Relaxed crystal structures

Sm2MnCo3Si4 (P-4m2), relaxed in r2SCAN:
{"group": "P-4m2", "cell": {"a": 3.921, "c": 10.025}, "sites": [["Mn", "1a", 0, 0, 0], ["Co", "1b", 0.5, 0.5, 0], ["Co", "1c", 0.5, 0.5, 0.5], ["Co", "1d", 0, 0, 0.5], ["Sm", "2g", 0, 0.5, 0.256], ["Si", "2g", 0, 0.5, 0.615], ["Si", "2g", 0, 0.5, 0.869]]}

Sm2CrCo3Si4 (P-4m2), relaxed in r2SCAN:
{"group": "P-4m2", "cell": {"a": 3.939, "c": 9.998}, "sites": [["Cr", "1a", 0, 0, 0], ["Co", "1b", 0.5, 0.5, 0], ["Co", "1c", 0.5, 0.5, 0.5], ["Co", "1d", 0, 0, 0.5], ["Sm", "2g", 0, 0.5, 0.2558], ["Si", "2g", 0, 0.5, 0.6147], ["Si", "2g", 0, 0.5, 0.8703]]}

Sm2Mn2Co15 (R-3m), relaxed in r2SCAN:
{"group": "R-3m", "cell": {"a": 8.387, "c": 12.21}, "sites": [["Sm", "6c", 0, 0, 0.3496], ["Mn", "6c", 0, 0, 0.1044], ["Co", "9d", 0.5, 0, 0.5], ["Co", "18f", 0.2832, 0, 0], ["Co", "18h", 0.4991, 0.5009, 0.1513]]}

Sm2Cr2Co15 (R-3m), relaxed in r2SCAN:
{"group": "R-3m", "cell": {"a": 8.364, "c": 12.095}, "sites": [["Sm", "6c", 0, 0, 0.3411], ["Cr", "6c", 0, 0, 0.0788], ["Co", "9d", 0.5, 0, 0.5], ["Co", "18f", 0.2986, 0, 0], ["Co", "18h", 0.5016, 0.4984, 0.1592]]}
